Relaxed structures: Sc(0001) on NaF(110) (rock salt structure)

The metal film is strained to fit the substrate, and the learned potential PET-MAD placed it. DFT then relaxed the substrate's upper half and the film's two nearest planes, with the rest of the film rigid.

The interface (42 F, 42 Na and 44 Sc atoms), relaxed in r2SCAN+rVV10:
128
Lattice="3.2319 4.5707 0 -16.1597 9.1413 0 0 0 29.5028" pbc="T T F"
F -3.232 2.282 5.5
F 0 2.282 5.5
Na -6.463 4.567 5.534
Na -3.231 4.567 5.534
Na 0.001 4.567 5.534
F -9.696 6.853 5.5
F -6.464 6.853 5.5
F -3.232 6.853 5.5
Na -12.927 9.138 5.534
Na -9.695 9.138 5.534
Na -6.463 9.138 5.534
F -12.928 11.424 5.5
F -9.696 11.424 5.5
Na -12.927 13.709 5.534
Na -1.616 2.283 7.053
Na 1.616 2.283 7.053
F -4.847 4.569 7.065
F -1.615 4.569 7.065
F 1.617 4.569 7.065
Na -11.312 6.854 7.053
Na -8.08 6.854 7.053
Na -4.848 6.854 7.053
Na -1.616 6.854 7.053
F -14.543 9.139 7.065
F -11.311 9.139 7.065
F -8.079 9.139 7.065
F -4.847 9.139 7.065
Na -11.312 11.424 7.053
Na 0 0 8.72
F -3.232 2.285 8.72
F 0 2.285 8.72
Na -6.464 4.571 8.72
Na -3.232 4.571 8.72
Na 0 4.571 8.72
F -9.696 6.856 8.72
F -6.464 6.856 8.72
F -3.232 6.856 8.72
Na -12.928 9.141 8.72
Na -9.696 9.141 8.72
Na -6.464 9.141 8.72
F -12.928 11.427 8.72
F -9.696 11.427 8.72
Na -1.618 2.284 10.307
Na -11.318 6.848 10.277
Na -4.85 6.848 10.304
Na -1.637 6.841 10.304
Na -8.065 6.855 10.29
Na -14.52 11.441 10.301
Na -11.301 11.435 10.287
F -8.076 4.569 10.378
F -4.888 4.55 10.383
F -1.632 4.567 10.392
F 1.624 4.572 10.402
F -11.295 9.135 10.374
F -8.074 9.139 10.409
F -14.485 9.165 10.379
F -3.211 2.231 11.914
F -0.007 2.322 11.911
F -9.684 6.841 11.862
F -3.275 6.821 11.938
F -6.412 6.859 11.938
Na -16.059 9.192 11.939
F -9.742 11.423 11.896
F -12.861 11.471 11.911
Na -3.33 4.517 11.97
Na -0.027 4.56 12.013
Na -9.73 9.113 12.032
Na -6.41 9.141 12.021
Na -12.803 9.172 12.05
Na -6.534 4.554 12.062
Na -11.349 6.667 13.322
Na 1.598 2.396 13.421
Na -1.566 6.743 13.43
Na -8.065 6.999 13.393
Na -11.291 11.648 13.548
Na -1.596 2.239 13.597
Na -4.838 6.739 13.591
F 2.135 4.513 13.746
F -2.005 4.586 13.691
F -8.052 9.13 13.659
F -5.116 4.329 13.797
F -8.144 4.854 13.785
F -11.153 8.757 13.795
F -14.172 9.402 13.778
Sc 2.628 4.234 15.83
Sc -2.488 4.755 15.786
Sc -8.007 9.226 15.841
Sc -5.514 3.843 15.895
Sc -8.278 5.428 15.886
Sc -11.043 8.129 15.861
Sc -13.748 9.854 15.872
Sc -0.065 2.809 16.597
Sc 0.103 6.209 16.591
Sc -5.642 7.005 16.591
Sc -10.731 11.234 16.561
Sc -9.024 7.458 18.436
Sc -3.419 6.583 18.603
Sc -11.746 9.443 18.714
Sc -8.734 10.754 18.747
Sc -1.147 1.127 18.85
Sc -3.789 3.389 18.772
Sc -6.469 5.267 18.755
Sc -14.704 8.366 18.772
Sc -6.18 8.741 18.813
Sc -14.286 11.586 18.776
Sc -0.903 4.498 18.873
Sc -0.082 2.82 21.371
Sc -5.664 3.651 21.371
Sc 2.856 4.066 21.371
Sc -2.726 4.897 21.371
Sc -8.308 5.728 21.371
Sc 0.212 6.144 21.371
Sc -5.37 6.975 21.371
Sc -10.953 7.806 21.371
Sc -8.015 9.052 21.371
Sc -13.597 9.883 21.371
Sc -10.659 11.13 21.371
Sc -1.159 1.296 23.963
Sc 1.779 2.542 23.963
Sc -3.803 3.374 23.963
Sc -0.865 4.62 23.963
Sc -6.448 5.451 23.963
Sc -3.509 6.698 23.963
Sc -9.092 7.529 23.963
Sc -14.674 8.36 23.963
Sc -6.154 8.775 23.963
Sc -11.736 9.606 23.963
Sc -8.798 10.853 23.963

The substrate's slab alone (42 F and 42 Na atoms), relaxed in r2SCAN+rVV10:
84
Lattice="3.2319 4.5707 0 -16.1597 9.1413 0 0 0 29.5028" pbc="T T F"
F -3.232 2.282 5.5
F 0 2.282 5.5
Na -6.463 4.567 5.534
Na -3.231 4.567 5.534
Na 0.001 4.567 5.534
F -9.696 6.853 5.5
F -6.464 6.853 5.5
F -3.232 6.853 5.5
Na -12.927 9.138 5.534
Na -9.695 9.138 5.534
Na -6.463 9.138 5.534
F -12.928 11.424 5.5
F -9.696 11.424 5.5
Na -12.927 13.709 5.534
Na -1.616 2.283 7.053
Na 1.616 2.283 7.053
F -4.847 4.569 7.065
F -1.615 4.569 7.065
F 1.617 4.569 7.065
Na -11.312 6.854 7.053
Na -8.08 6.854 7.053
Na -4.848 6.854 7.053
Na -1.616 6.854 7.053
F -14.543 9.139 7.065
F -11.311 9.139 7.065
F -8.079 9.139 7.065
F -4.847 9.139 7.065
Na -11.312 11.424 7.053
Na 0 0 8.72
F -3.232 2.285 8.72
F 0 2.285 8.72
Na -6.464 4.571 8.72
Na -3.232 4.571 8.72
Na 0 4.571 8.72
F -9.696 6.856 8.72
F -6.464 6.856 8.72
F -3.232 6.856 8.72
Na -12.928 9.141 8.72
Na -9.696 9.141 8.72
Na -6.464 9.141 8.72
F -12.928 11.427 8.72
F -9.696 11.427 8.72
Na -1.616 2.285 10.336
Na 1.616 2.285 10.336
F -8.08 4.571 10.336
F -4.848 4.571 10.336
F -1.616 4.571 10.336
F 1.616 4.571 10.336
Na -11.312 6.856 10.336
Na -8.08 6.856 10.336
Na -4.848 6.856 10.336
Na -1.616 6.856 10.336
F -14.544 9.141 10.336
F -11.312 9.141 10.336
F -8.08 9.141 10.336
Na -11.312 11.427 10.336
Na -0.002 0.001 12.001
F -3.234 2.287 11.993
F -0.003 2.287 11.993
Na -6.465 4.571 12.001
Na -3.233 4.571 12.001
Na -0.001 4.571 12.001
F -9.698 6.857 11.993
F -6.466 6.857 11.993
F -3.234 6.857 11.993
Na -12.929 9.142 12.001
Na -9.697 9.142 12.001
Na -6.465 9.142 12.001
F -12.93 11.428 11.993
F -9.698 11.428 11.993
Na -1.622 2.284 13.523
Na 1.61 2.284 13.523
F -8.083 4.573 13.549
F -4.851 4.573 13.549
F -1.619 4.573 13.549
F 1.613 4.573 13.549
Na -11.318 6.855 13.523
Na -8.086 6.855 13.523
Na -4.854 6.855 13.523
Na -1.622 6.855 13.523
F -14.546 9.144 13.549
F -11.315 9.144 13.549
F -8.083 9.144 13.549
Na -11.318 11.426 13.523

The strained film alone (44 Sc atoms), relaxed in r2SCAN+rVV10:
44
Lattice="3.2319 4.5707 0 -16.1597 9.1413 0 0 0 29.5028" pbc="T T F"
Sc -2.973 1.709 15.853
Sc -0.035 2.956 15.853
Sc -5.617 3.787 15.853
Sc 2.903 4.202 15.853
Sc -2.679 5.033 15.853
Sc -8.262 5.865 15.853
Sc -5.323 7.111 15.853
Sc -10.906 7.942 15.853
Sc -7.968 9.189 15.853
Sc -13.55 10.02 15.853
Sc -10.612 11.266 15.854
Sc -1.086 1.32 18.386
Sc -3.73 3.398 18.386
Sc -0.792 4.644 18.386
Sc -6.374 5.475 18.386
Sc -3.436 6.722 18.386
Sc -9.019 7.553 18.386
Sc -14.601 8.384 18.386
Sc -6.081 8.799 18.386
Sc -11.663 9.63 18.386
Sc -8.725 10.877 18.386
Sc -14.307 11.708 18.386
Sc -2.972 1.685 21.03
Sc -0.034 2.932 21.03
Sc -5.617 3.763 21.03
Sc 2.904 4.178 21.03
Sc -2.678 5.009 21.03
Sc -8.261 5.84 21.03
Sc -5.323 7.087 21.03
Sc -10.905 7.918 21.03
Sc -7.967 9.164 21.03
Sc -13.549 9.995 21.03
Sc -10.611 11.242 21.03
Sc -1.111 1.408 23.623
Sc 1.827 2.655 23.623
Sc -3.756 3.486 23.623
Sc -0.818 4.732 23.623
Sc -6.4 5.563 23.623
Sc -3.462 6.81 23.623
Sc -9.044 7.641 23.623
Sc -14.627 8.472 23.623
Sc -6.106 8.887 23.623
Sc -11.689 9.718 23.623
Sc -8.751 10.965 23.623
